Relaxed structures: Fm-3m Pt(111) on Fm-3m ScS(100)

12 cells of Pt(111) on 6 of ScS(100), with [10-1] along [01-3]; the film is strained by +4.0% and −2.9% in the plane and −0.6% along its normal. The learned potential PET-MAD placed the film on the substrate, for up to three pairs of terminations. DFT then relaxed up to 6 Å on each side of the interface, with the rest of the substrate held and the rest of the film rigid, and the same atoms of each slab alone.

The interface (Pt72S30Sc30), relaxed in r2SCAN+rVV10:
132
Lattice="3.6805 7.3609 0 -7.3609 7.3609 0 0 0 38.4" pbc="T T F"
S -1.841 5.516 6.776
S 1.84 5.516 6.776
S -5.521 9.196 6.776
S -1.841 9.196 6.776
S 1.84 9.196 6.776
S -1.84 12.876 6.776
Sc 0 3.675 7.082
Sc -3.681 7.355 7.082
Sc 0 7.355 7.082
Sc -3.681 11.036 7.082
Sc 0 11.036 7.082
Sc -3.681 14.716 7.082
S -0.001 3.676 9.544
Sc -1.839 5.517 9.461
Sc 1.841 5.517 9.461
S -3.682 7.356 9.544
S -0.001 7.356 9.544
Sc -5.52 9.197 9.461
Sc -1.839 9.197 9.461
Sc 1.841 9.197 9.461
S -3.682 11.037 9.544
S -0.001 11.037 9.544
Sc -1.839 12.878 9.461
S -3.682 14.717 9.544
Sc 0 0 12.087
S -1.84 1.84 12.087
Sc -3.68 3.68 12.087
Sc 0 3.681 12.087
S -5.521 5.521 12.087
S -1.84 5.521 12.087
S 1.84 5.521 12.087
Sc -3.681 7.361 12.087
Sc 0 7.361 12.087
S -5.521 9.201 12.087
S -1.84 9.201 12.087
Sc -3.681 11.041 12.087
S 0 3.678 14.707
Sc -1.841 5.518 14.72
S -3.686 7.362 14.703
S 0 7.354 14.704
S 3.678 7.359 14.7
Sc -1.846 9.2 14.723
Sc 1.84 9.197 14.727
S -3.686 11.039 14.7
S -0.003 11.039 14.692
Sc -1.846 12.879 14.725
Sc 1.841 5.518 14.784
Sc -5.525 9.199 14.781
S -5.503 5.544 17.224
S -1.862 5.515 17.225
S -1.842 9.186 17.226
S 1.801 9.163 17.228
S 1.84 5.463 17.316
S -5.533 9.239 17.314
Sc -0.142 3.621 18.116
Sc 0.006 7.333 18.129
Sc -3.71 7.374 18.13
Sc -0.029 11.033 18.154
Sc -3.524 11.089 18.23
Sc -3.685 14.706 18.297
Pt -2.302 3.72 20.332
Pt -3.873 5.972 20.335
Pt -1.119 6.209 20.296
Pt 1.624 6.375 20.297
Pt -5.437 8.251 20.305
Pt -2.706 8.488 20.33
Pt 0.077 8.705 20.34
Pt -1.504 10.942 20.345
Pt -0.749 1.437 20.366
Pt -3.047 13.217 20.368
Pt 0.422 3.87 20.496
Pt -4.309 10.812 20.566
Pt 3.024 7.032 22.633
Pt 0.607 2.109 22.667
Pt -3.757 4.427 22.706
Pt -0.998 4.574 22.727
Pt 1.778 4.622 22.725
Pt -5.3 6.821 22.666
Pt -2.53 6.89 22.678
Pt 0.247 7.019 22.666
Pt -4.051 9.245 22.736
Pt -1.306 9.358 22.701
Pt 1.487 9.459 22.688
Pt -2.857 11.744 22.758
Pt -0.806 2.846 24.938
Pt -5.134 5.262 24.945
Pt -1.134 7.715 24.932
Pt -6.639 7.763 24.906
Pt 1.64 7.758 24.92
Pt -5.41 10.217 24.927
Pt -2.373 5.269 24.958
Pt 0.405 5.312 24.962
Pt -3.899 7.693 24.956
Pt -2.667 10.152 24.972
Pt 0.097 10.169 24.962
Pt -4.194 12.685 24.952
Pt -0.641 1.164 27.164
Pt -2.175 3.618 27.164
Pt 0.586 3.618 27.164
Pt -3.708 6.071 27.164
Pt -0.948 6.071 27.164
Pt 1.813 6.071 27.164
Pt -5.242 8.525 27.164
Pt -2.481 8.525 27.164
Pt 0.279 8.525 27.164
Pt -4.015 10.978 27.164
Pt -1.255 10.978 27.164
Pt -2.788 13.432 27.164
Pt 0.741 2.012 29.392
Pt -3.553 4.466 29.392
Pt -0.793 4.466 29.392
Pt 1.968 4.466 29.392
Pt -5.087 6.919 29.392
Pt -2.326 6.919 29.392
Pt 0.434 6.919 29.392
Pt 3.194 6.919 29.392
Pt -3.86 9.373 29.392
Pt -1.099 9.373 29.392
Pt 1.661 9.373 29.392
Pt -2.633 11.826 29.392
Pt -0.628 2.867 31.656
Pt -4.922 5.321 31.656
Pt -2.162 5.321 31.656
Pt 0.598 5.321 31.656
Pt -6.456 7.775 31.656
Pt -3.696 7.775 31.656
Pt -0.935 7.775 31.656
Pt 1.825 7.775 31.656
Pt -5.229 10.228 31.656
Pt -2.469 10.228 31.656
Pt 0.292 10.228 31.656
Pt -4.002 12.682 31.656

The strained slab of Fm-3m Pt(111) alone (Pt72), relaxed in r2SCAN+rVV10:
72
Lattice="3.6805 7.3609 0 -7.3609 7.3609 0 0 0 25.6" pbc="T T F"
Pt -0.902 1.257 7.224
Pt -2.436 3.709 7.224
Pt 0.324 3.711 7.224
Pt -3.97 6.164 7.225
Pt -1.209 6.163 7.224
Pt 1.551 6.165 7.224
Pt -5.503 8.619 7.224
Pt -2.743 8.617 7.225
Pt 0.018 8.616 7.224
Pt -4.276 11.073 7.224
Pt -1.516 11.072 7.225
Pt -3.05 13.527 7.224
Pt 0.523 2.077 9.49
Pt -3.771 4.53 9.49
Pt -1.011 4.53 9.49
Pt 1.749 4.531 9.49
Pt -5.304 6.985 9.489
Pt -2.544 6.984 9.49
Pt 0.216 6.983 9.49
Pt 2.976 6.984 9.49
Pt -4.078 9.439 9.49
Pt -1.317 9.438 9.49
Pt 1.443 9.437 9.49
Pt -2.851 11.892 9.489
Pt -0.84 2.883 11.704
Pt -5.134 5.338 11.703
Pt -2.374 5.337 11.704
Pt 0.387 5.337 11.704
Pt -6.667 7.791 11.704
Pt -3.907 7.791 11.703
Pt -1.147 7.791 11.704
Pt 1.614 7.791 11.704
Pt -5.441 10.245 11.704
Pt -2.68 10.245 11.703
Pt 0.08 10.245 11.703
Pt -4.214 12.698 11.704
Pt -0.673 1.244 13.917
Pt -2.207 3.697 13.917
Pt 0.553 3.697 13.917
Pt -3.741 6.151 13.917
Pt -0.98 6.151 13.917
Pt 1.78 6.151 13.917
Pt -5.274 8.604 13.917
Pt -2.514 8.604 13.917
Pt 0.247 8.604 13.917
Pt -4.047 11.058 13.917
Pt -1.287 11.058 13.917
Pt -2.82 13.512 13.917
Pt -2.052 2.092 16.145
Pt 0.709 2.092 16.145
Pt -3.585 4.545 16.145
Pt -0.825 4.545 16.145
Pt 1.935 4.545 16.145
Pt -5.119 6.999 16.145
Pt -2.358 6.999 16.145
Pt 0.402 6.999 16.145
Pt 3.162 6.999 16.145
Pt -3.892 9.453 16.145
Pt -1.132 9.453 16.145
Pt -2.665 11.906 16.145
Pt -0.661 2.947 18.408
Pt -4.955 5.401 18.408
Pt -2.194 5.401 18.408
Pt 0.566 5.401 18.408
Pt -6.488 7.854 18.408
Pt -3.728 7.854 18.408
Pt -0.967 7.854 18.408
Pt 1.793 7.854 18.408
Pt -5.261 10.308 18.408
Pt -2.501 10.308 18.408
Pt 0.259 10.308 18.408
Pt -4.035 12.762 18.408
